Relaxed crystal structures

Sr4Sb2O (I4mm), relaxed in r2SCAN+rVV10:
{"group": "I4mm", "cell": {"a": 4.954, "c": 17.253}, "sites": [["Sr", "4b", 0, 0.5, 0], ["Sr", "2a", 0, 0, 0.1653], ["Sr", "2a", 0, 0, 0.8282], ["Sb", "2a", 0, 0, 0.3615], ["Sb", "2a", 0, 0, 0.6372], ["O", "2a", 0, 0, 0.0061]]}

Sr4ON2 (C2/m), relaxed in r2SCAN+rVV10:
{"group": "C2/m", "cell": {"a": 12.233, "b": 3.788, "c": 6.72, "beta": 103.9}, "sites": [["Sr", "4i", 0.1269, 0, 0.3945], ["Sr", "4i", 0.3529, 0, 0.1547], ["N", "4i", 0.7379, 0, 0.2432], ["O", "2d", 0.5, 0, 0.5]]}

Tl4OF2 (C2/m), relaxed in r2SCAN+rVV10:
{"group": "C2/m", "cell": {"a": 12.438, "b": 3.704, "c": 6.67, "beta": 101.69}, "sites": [["Tl", "4i", 0.0972, 0, 0.3207], ["Tl", "4i", 0.363, 0, 0.1785], ["F", "4i", 0.7807, 0, 0.348], ["O", "2d", 0.5, 0, 0.5]]}

Tl4OF2 (R-3m), relaxed in r2SCAN+rVV10:
{"group": "R-3m", "cell": {"a": 3.66, "c": 41.316}, "sites": [["Tl", "6c", 0, 0, 0.3685], ["Tl", "6c", 0, 0, 0.1267], ["F", "6c", 0, 0, 0.235], ["O", "3a", 0, 0, 0]]}

Ba4P2O (I4mm), relaxed in r2SCAN+rVV10:
{"group": "I4mm", "cell": {"a": 5.063, "c": 17.088}, "sites": [["Ba", "2a", 0, 0, 0], ["Ba", "2a", 0, 0, 0.3576], ["Ba", "4b", 0, 0.5, 0.1752], ["P", "2a", 0, 0, 0.5391], ["P", "2a", 0, 0, 0.8089], ["O", "2a", 0, 0, 0.1553]]}
